Relaxed structures: Nb2Co3Sn

Films of Nb2Co3Sn with (10-10) faces were cut to different thicknesses. Each has the bulk's composition, and bare surfaces. Indices refer to the conventional cell of the ordered crystal (P63/mmc). The in-plane lattice was held at the bulk's, and all atoms relaxed.

Nb2Co3Sn (P63/mmc), relaxed in PBEsol:
{"group": "P6_3/mmc", "cell": {"a": 4.977, "c": 7.767}, "sites": [["Co", "6h", 0.1788, 0.3576, 0.75], ["Nb", "4f", "1/3", "2/3", 0.0661], ["Sn", "2a", 0, 0, 0]]}

Nb2Co3Sn (P63/mmc), relaxed in r2SCAN+rVV10:
{"group": "P6_3/mmc", "cell": {"a": 4.98, "c": 7.811}, "sites": [["Co", "6h", 0.1786, 0.3572, 0.75], ["Nb", "4f", "1/3", "2/3", 0.0665], ["Sn", "2a", 0, 0, 0]]}

The (10-10) surface of Nb2Co3Sn (P63/mmc), 4.3 Å film, spin-polarized, relaxed in r2SCAN:
12
Lattice="4.9947 0 0 0 7.8291 0 0 0 16.0832" pbc="T T F"
Co 2.497 1.957 6.392
Nb 0 0.67 6.737
Nb 0 3.245 6.737
Co 1.115 5.872 7.352
Co 3.88 5.872 7.352
Sn 2.497 0 8.042
Sn 2.497 3.915 8.042
Co 1.115 1.957 8.731
Co 3.88 1.957 8.731
Nb 0 4.584 9.346
Nb 0 7.159 9.346
Co 2.497 5.872 9.691

The (10-10) surface of Nb2Co3Sn (P63/mmc), 4.3 Å film, spin-polarized, relaxed in PBEsol:
12
Lattice="4.9768 0 0 0 7.7676 0 0 0 16.0832" pbc="T T F"
Co 2.488 1.942 6.482
Nb 0 0.685 6.766
Nb 0 3.199 6.766
Co 1.109 5.826 7.419
Co 3.868 5.826 7.419
Sn 2.488 0 8.042
Sn 2.488 3.884 8.042
Co 1.109 1.942 8.664
Co 3.868 1.942 8.664
Nb 0 4.568 9.317
Nb 0 7.083 9.317
Co 2.488 5.826 9.601

The (10-10) surface of Nb2Co3Sn (P63/mmc), 4.3 Å film, spin-polarized, relaxed in r2SCAN+rVV10:
12
Lattice="4.9796 0 0 0 7.8109 0 0 0 16.0832" pbc="T T F"
Co 2.49 1.953 6.391
Nb 0 0.663 6.735
Nb 0 3.243 6.735
Co 1.111 5.858 7.349
Co 3.869 5.858 7.349
Sn 2.49 0 8.042
Sn 2.49 3.905 8.042
Co 1.111 1.953 8.734
Co 3.869 1.953 8.734
Nb 0 4.568 9.349
Nb 0 7.148 9.349
Co 2.49 5.858 9.692

The (10-10) surface of Nb2Co3Sn (P63/mmc), 8.6 Å film, relaxed in r2SCAN:
24
Lattice="4.9947 0 0 0 7.8291 0 0 0 20.3939" pbc="T T F"
Co 2.497 1.957 6.519
Nb 0 0.773 6.703
Nb 0 3.141 6.703
Co 1.047 5.872 7.577
Co 3.948 5.872 7.577
Sn 2.497 3.949 7.901
Sn 2.497 7.795 7.901
Co 1.205 1.957 8.779
Co 3.79 1.957 8.779
Nb 0 4.382 9.498
Nb 0 7.361 9.498
Co 2.497 5.872 9.611
Co 0 1.957 10.783
Nb 2.497 0.468 10.896
Nb 2.497 3.447 10.896
Co 1.293 5.872 11.615
Co 3.702 5.872 11.615
Sn 0 0.034 12.493
Sn 0 3.88 12.493
Co 1.451 1.957 12.817
Co 3.544 1.957 12.817
Nb 2.497 4.688 13.691
Nb 2.497 7.056 13.691
Co 0 5.872 13.874

The (10-10) surface of Nb2Co3Sn (P63/mmc), 8.6 Å film, relaxed in PBEsol:
24
Lattice="4.9768 0 0 0 7.7676 0 0 0 20.3939" pbc="T T F"
Co 2.488 1.942 6.514
Nb 0 0.756 6.732
Nb 0 3.128 6.732
Co 1.05 5.826 7.57
Co 3.927 5.826 7.57
Sn 2.488 3.911 7.912
Sn 2.488 7.741 7.912
Co 1.193 1.942 8.788
Co 3.783 1.942 8.788
Nb 0 4.349 9.498
Nb 0 7.302 9.498
Co 2.488 5.826 9.61
Co 0 1.942 10.784
Nb 2.488 0.465 10.896
Nb 2.488 3.419 10.896
Co 1.295 5.826 11.606
Co 3.682 5.826 11.606
Sn 0 0.027 12.481
Sn 0 3.857 12.481
Co 1.438 1.942 12.824
Co 3.539 1.942 12.824
Nb 2.488 4.64 13.662
Nb 2.488 7.011 13.662
Co 0 5.826 13.879

The (10-10) surface of Nb2Co3Sn (P63/mmc), 8.6 Å film, relaxed in r2SCAN+rVV10:
24
Lattice="4.9796 0 0 0 7.8109 0 0 0 20.3939" pbc="T T F"
Co 2.49 1.953 6.528
Nb 0 0.767 6.71
Nb 0 3.139 6.71
Co 1.045 5.858 7.568
Co 3.934 5.858 7.568
Sn 2.49 3.94 7.912
Sn 2.49 7.777 7.912
Co 1.201 1.953 8.785
Co 3.778 1.953 8.785
Nb 0 4.374 9.5
Nb 0 7.342 9.5
Co 2.49 5.858 9.61
Co 0 1.953 10.784
Nb 2.49 0.469 10.894
Nb 2.49 3.437 10.894
Co 1.289 5.858 11.609
Co 3.691 5.858 11.609
Sn 0 0.034 12.482
Sn 0 3.871 12.482
Co 1.445 1.953 12.826
Co 3.535 1.953 12.826
Nb 2.49 4.672 13.684
Nb 2.49 7.044 13.684
Co 0 5.858 13.866

The (10-10) surface of Nb2Co3Sn (P63/mmc), 12.9 Å film, relaxed in r2SCAN:
36
Lattice="4.9947 0 0 0 7.8291 0 0 0 24.7046" pbc="T T F"
Co 2.497 1.957 6.536
Nb 0 0.773 6.707
Nb 0 3.141 6.707
Co 1.053 5.872 7.537
Co 3.941 5.872 7.537
Sn 2.497 3.949 7.915
Sn 2.497 7.795 7.915
Co 1.2 1.957 8.795
Co 3.794 1.957 8.795
Nb 0 4.406 9.465
Nb 0 7.337 9.465
Co 2.497 5.872 9.605
Co 0 1.957 10.795
Nb 2.497 0.494 10.898
Nb 2.497 3.421 10.898
Co 1.343 5.872 11.622
Co 3.652 5.872 11.622
Sn 0 0 12.352
Sn 0 3.915 12.352
Co 1.343 1.957 13.083
Co 3.652 1.957 13.083
Nb 2.497 4.408 13.807
Nb 2.497 7.335 13.807
Co 0 5.872 13.909
Co 2.497 1.957 15.099
Nb 0 0.492 15.24
Nb 0 3.423 15.24
Co 1.2 5.872 15.91
Co 3.794 5.872 15.91
Sn 2.497 0.034 16.789
Sn 2.497 3.881 16.789
Co 1.053 1.957 17.168
Co 3.941 1.957 17.168
Nb 0 4.688 17.997
Nb 0 7.056 17.997
Co 2.497 5.872 18.168

The (10-10) surface of Nb2Co3Sn (P63/mmc), 12.9 Å film, relaxed in PBEsol:
36
Lattice="4.9768 0 0 0 7.7676 0 0 0 24.7046" pbc="T T F"
Co 2.488 1.942 6.539
Nb 0 0.756 6.742
Nb 0 3.128 6.742
Co 1.055 5.826 7.536
Co 3.922 5.826 7.536
Sn 2.488 3.913 7.932
Sn 2.488 7.739 7.932
Co 1.192 1.942 8.806
Co 3.785 1.942 8.806
Nb 0 4.371 9.477
Nb 0 7.281 9.477
Co 2.488 5.826 9.609
Co 0 1.942 10.799
Nb 2.488 0.484 10.907
Nb 2.488 3.4 10.907
Co 1.341 5.826 11.62
Co 3.636 5.826 11.62
Sn 0 0 12.352
Sn 0 3.884 12.352
Co 1.341 1.942 13.084
Co 3.636 1.942 13.084
Nb 2.488 4.368 13.797
Nb 2.488 7.284 13.797
Co 0 5.826 13.906
Co 2.488 1.942 15.095
Nb 0 0.487 15.227
Nb 0 3.397 15.227
Co 1.192 5.826 15.898
Co 3.785 5.826 15.898
Sn 2.488 0.029 16.772
Sn 2.488 3.855 16.772
Co 1.055 1.942 17.169
Co 3.922 1.942 17.169
Nb 0 4.639 17.962
Nb 0 7.012 17.962
Co 2.488 5.826 18.165

The (10-10) surface of Nb2Co3Sn (P63/mmc), 12.9 Å film, relaxed in r2SCAN+rVV10:
36
Lattice="4.9796 0 0 0 7.8109 0 0 0 24.7046" pbc="T T F"
Co 2.49 1.953 6.549
Nb 0 0.766 6.717
Nb 0 3.14 6.717
Co 1.051 5.858 7.537
Co 3.929 5.858 7.537
Sn 2.49 3.939 7.931
Sn 2.49 7.777 7.931
Co 1.197 1.953 8.804
Co 3.783 1.953 8.804
Nb 0 4.396 9.474
Nb 0 7.32 9.474
Co 2.49 5.858 9.609
Co 0 1.953 10.801
Nb 2.49 0.495 10.902
Nb 2.49 3.41 10.902
Co 1.337 5.858 11.62
Co 3.643 5.858 11.62
Sn 0 0 12.352
Sn 0 3.905 12.352
Co 1.337 1.953 13.085
Co 3.643 1.953 13.085
Nb 2.49 4.4 13.802
Nb 2.49 7.316 13.802
Co 0 5.858 13.904
Co 2.49 1.953 15.095
Nb 0 0.491 15.23
Nb 0 3.414 15.23
Co 1.197 5.858 15.9
Co 3.783 5.858 15.9
Sn 2.49 0.034 16.774
Sn 2.49 3.872 16.774
Co 1.051 1.953 17.167
Co 3.929 1.953 17.167
Nb 0 4.671 17.988
Nb 0 7.045 17.988
Co 2.49 5.858 18.155
